Relaxed structures: LaSi on Ga2AsP(110)

The contact is strained to fit the semiconductor's face, in one or more orientations, and the learned potential PET-MAD chose the terminations. DFT then relaxed each cell, with the semiconductor's middle held.

A periodic cell with two interfaces (As28Ga54La22P29Si16), relaxed in r2SCAN:
149
Lattice="7.8608 0 0 0 11.1223 0 1.9524 -5.2186 39.1992" pbc="T T T"
Ga 1.965 2.732 0
Ga 5.896 2.732 0
As 0 4.171 0
As 3.93 4.171 0
Ga 1.965 8.293 0
Ga 5.896 8.293 0
As 0 9.732 0
As 3.93 9.732 0
Ga 3.93 0.049 1.965
Ga 7.861 0.049 1.965
P 1.965 1.39 1.965
P 5.896 1.39 1.965
Ga 3.93 5.61 1.965
Ga 7.861 5.61 1.965
P 1.965 6.951 1.965
P 5.896 6.951 1.965
Ga 1.965 2.732 3.931
Ga 5.896 2.732 3.931
As 3.93 4.171 3.931
As 7.861 4.171 3.931
Ga 1.965 8.293 3.931
Ga 5.896 8.293 3.931
As 3.93 9.732 3.931
As 7.861 9.732 3.931
Ga 3.924 0.075 5.866
Ga 7.862 0.076 5.866
P 1.963 1.42 5.914
P 5.893 1.396 5.891
Ga 3.951 5.575 5.929
Ga 7.835 5.575 5.929
P 1.963 6.898 5.853
P 5.893 6.955 5.917
Ga 1.961 8.291 7.732
As 3.92 9.759 7.813
As 7.862 9.759 7.812
Ga 5.891 2.657 7.905
Ga 1.961 2.758 7.898
As 3.955 4.157 7.948
As 7.828 4.156 7.947
Ga 5.891 8.284 7.901
P 1.958 6.992 9.734
Ga 3.812 0.01 9.857
Ga 7.968 0.009 9.856
P 5.89 1.326 9.931
P 1.959 1.487 9.933
Ga 4.025 5.647 9.908
Ga 7.752 5.645 9.905
P 5.89 7.157 10.002
Ga 0.745 8.858 10.945
Ga 3.177 8.858 10.944
La 5.89 -1.195 11.98
Ga 5.889 2.644 12.002
As 3.933 4.308 11.996
As 7.845 4.309 11.995
Ga 1.958 2.732 12.065
La 1.961 -0.367 12.956
As 3.814 8.259 13.233
As 7.964 8.26 13.233
La 5.888 6.112 13.748
La 1.957 6.015 13.835
P 5.884 0.068 14.493
La 4.041 2.459 14.664
La 7.734 2.455 14.662
La 4.003 -1.836 15.939
La 7.773 -1.834 15.939
Si 1.958 0.599 16.152
Si 3.924 5.681 16.316
Si 7.852 5.68 16.315
Si 5.887 0.737 16.611
Si 1.957 7.011 17.078
Si 5.888 7.032 17.088
La 1.957 3.613 17.713
La 5.888 3.629 17.722
Si 3.829 1.058 17.801
Si 7.946 1.057 17.8
La 1.959 -1.166 19.031
La 5.889 -1.167 19.056
La 3.914 6.499 19.515
La 7.861 6.499 19.516
La 3.922 1.816 20.83
La 7.857 1.816 20.83
Si 5.889 4.347 20.803
Si 1.959 4.352 20.791
Si 3.927 -1.748 21.387
Si 7.852 -1.749 21.387
Si 1.959 -0.464 22.221
Si 5.889 -0.456 22.218
Si 3.921 4.801 22.194
Si 7.856 4.801 22.194
La 1.958 7.318 22.878
La 5.889 7.309 22.874
La 5.888 3.215 24.147
La 1.958 3.216 24.152
La 3.92 -0.777 24.711
La 7.857 -0.777 24.711
P 3.924 7.447 25.389
P 7.855 7.447 25.389
Ga 1.959 5.987 25.478
Ga 5.89 5.991 25.481
P 3.926 1.819 25.561
P 7.851 1.819 25.561
As 1.958 -1.032 27.249
As 5.889 -1.032 27.251
Ga 3.925 -2.505 27.505
Ga 7.853 -2.505 27.504
Ga 3.923 3.105 27.474
Ga 7.855 3.105 27.474
As 1.959 4.559 27.464
As 5.889 4.558 27.462
Ga 1.958 0.374 29.247
Ga 5.888 0.374 29.248
P 3.922 -3.837 29.435
P 7.853 -3.837 29.434
P 3.923 1.718 29.384
P 7.853 1.718 29.384
Ga 1.957 5.972 29.44
Ga 5.888 5.973 29.438
As 1.956 -1.02 31.287
As 5.887 -1.02 31.288
Ga 3.921 3.046 31.348
Ga 7.852 3.046 31.349
Ga 3.922 -2.45 31.361
Ga 7.852 -2.45 31.361
As 1.956 4.487 31.36
As 5.887 4.488 31.359
P 3.92 -3.824 33.307
P 7.85 -3.824 33.307
Ga 1.955 0.382 33.284
Ga 5.885 0.382 33.284
P 3.92 1.722 33.318
P 7.85 1.722 33.318
Ga 1.954 5.954 33.304
Ga 5.885 5.954 33.303
Ga 3.918 -2.487 35.268
Ga 7.848 -2.487 35.268
As 1.952 -1.047 35.268
As 5.883 -1.047 35.268
Ga 3.918 3.074 35.268
Ga 7.848 3.074 35.268
As 1.952 4.514 35.268
As 5.883 4.514 35.268
P 3.918 -3.829 37.234
P 7.848 -3.829 37.234
Ga 1.952 0.391 37.234
Ga 5.883 0.391 37.234
P 3.918 1.732 37.234
P 7.848 1.732 37.234
Ga 1.952 5.953 37.234
Ga 5.883 5.953 37.234
